Relaxed crystal structures

AgTe5 (Cmcm), relaxed in r2SCAN+D4:
{"group": "Cmcm", "cell": {"a": 6.101, "b": 8.599, "c": 13.481}, "sites": [["Ag", "4c", 0, 0.124, 0.25], ["Te", "4c", 0, 0.6181, 0.25], ["Te", "8f", 0, 0.1154, 0.5969], ["Te", "8f", 0, 0.3631, 0.0982]]}

Pt3Ag2B (Cmcm), relaxed in r2SCAN+D4:
{"group": "Cmcm", "cell": {"a": 2.806, "b": 9.393, "c": 13.128}, "sites": [["B", "4c", 0, -0.0056, 0.25], ["Pt", "4c", 0, 0.6692, 0.25], ["Pt", "8f", 0, 0.3997, 0.1434], ["Ag", "8f", 0, 0.1345, 0.0481]]}

AuHg2 (Cmcm), relaxed in r2SCAN+D4:
{"group": "Cmcm", "cell": {"a": 2.902, "b": 13.296, "c": 13.497}, "sites": [["Au", "4c", 0, -0.0191, 0.25], ["Au", "4c", 0, 0.6661, 0.25], ["Hg", "8f", 0, 0.3275, 0.129], ["Hg", "8f", 0, 0.0966, 0.0594]]}

Cu2AuTe3 (Cmcm), relaxed in r2SCAN+D4:
{"group": "Cmcm", "cell": {"a": 3.213, "b": 15.161, "c": 12.241}, "sites": [["Au", "4c", 0, 0.2076, 0.25], ["Te", "4c", 0, 0.8786, 0.25], ["Cu", "8f", 0, 0.2353, 0.5862], ["Te", "8f", 0, 0.1157, 0.4384]]}

HfPo4Te (Cmcm), relaxed in r2SCAN+D4:
{"group": "Cmcm", "cell": {"a": 4.089, "b": 15.036, "c": 14.382}, "sites": [["Hf", "4c", 0, 0.315, 0.25], ["Te", "4c", 0, 0.6712, 0.25], ["Po", "8f", 0, 0.9293, 0.1482], ["Po", "8f", 0, 0.208, 0.4336]]}

Pt3Cu2B (Cmcm), relaxed in r2SCAN+D4:
{"group": "Cmcm", "cell": {"a": 2.807, "b": 9.436, "c": 11.293}, "sites": [["B", "4c", 0, 0.0378, 0.25], ["Pt", "4c", 0, 0.7129, 0.25], ["Pt", "8f", 0, 0.4412, 0.1233], ["Cu", "8f", 0, 0.1658, 0.0545]]}

PtAgAu4 (Cmcm), relaxed in r2SCAN+rVV10:
{"group": "Cmcm", "cell": {"a": 2.816, "b": 10.832, "c": 13.352}, "sites": [["Ag", "4c", 0, 0.724, 0.25], ["Pt", "4c", 0, 0.4576, 0.25], ["Au", "8f", 0, 0.3275, 0.0733], ["Au", "8f", 0, 0.0696, 0.0954]]}

Au2Hg (Cmcm), relaxed in r2SCAN+D4:
{"group": "Cmcm", "cell": {"a": 2.972, "b": 12.754, "c": 12.588}, "sites": [["Au", "4c", 0, 0.8038, 0.25], ["Au", "4c", 0, 0.4906, 0.25], ["Hg", "8f", 0, 0.3767, 0.0529], ["Au", "8f", 0, 0.1452, 0.1358]]}

Au (Cmcm), relaxed in r2SCAN+D4:
{"group": "Cmcm", "cell": {"a": 2.808, "b": 10.948, "c": 4.576}, "sites": [["Au", "4c", 0, 0.1733, 0.25], ["Au", "4c", 0, 0.4277, 0.25]]}

PtAu2 (Cmcm), relaxed in r2SCAN+rVV10:
{"group": "Cmcm", "cell": {"a": 2.787, "b": 10.858, "c": 13.182}, "sites": [["Au", "4c", 0, 0.7167, 0.25], ["Au", "4c", 0, 0.4622, 0.25], ["Au", "8f", 0, 0.3256, 0.0754], ["Pt", "8f", 0, 0.0681, 0.0874]]}

AgRhTe4 (Cmcm), relaxed in r2SCAN+rVV10:
{"group": "Cmcm", "cell": {"a": 6.04, "b": 8.205, "c": 12.592}, "sites": [["Ag", "4c", 0, 0.131, 0.25], ["Rh", "4c", 0, 0.6377, 0.25], ["Te", "8f", 0, 0.1353, 0.6087], ["Te", "8f", 0, 0.4026, 0.1112]]}

Pt2AgAu3 (Cmcm), relaxed in r2SCAN+D4:
{"group": "Cmcm", "cell": {"a": 2.778, "b": 10.715, "c": 13.523}, "sites": [["Ag", "4c", 0, 0.8226, 0.25], ["Au", "4c", 0, 0.5637, 0.25], ["Au", "8f", 0, 0.1739, 0.084], ["Pt", "8f", 0, 0.429, 0.0815]]}

Au (Cmcm), relaxed in r2SCAN+D4:
{"group": "Cmcm", "cell": {"a": 2.821, "b": 10.908, "c": 13.645}, "sites": [["Au", "4c", 0, 0.7184, 0.25], ["Au", "4c", 0, 0.4557, 0.25], ["Au", "8f", 0, 0.3251, 0.0738], ["Au", "8f", 0, 0.0678, 0.0913]]}

Ag2Au (Cmcm), relaxed in r2SCAN+D4:
{"group": "Cmcm", "cell": {"a": 2.835, "b": 10.772, "c": 13.559}, "sites": [["Ag", "4c", 0, 0.7175, 0.25], ["Ag", "4c", 0, 0.4519, 0.25], ["Ag", "8f", 0, 0.3266, 0.0728], ["Au", "8f", 0, 0.0684, 0.0936]]}
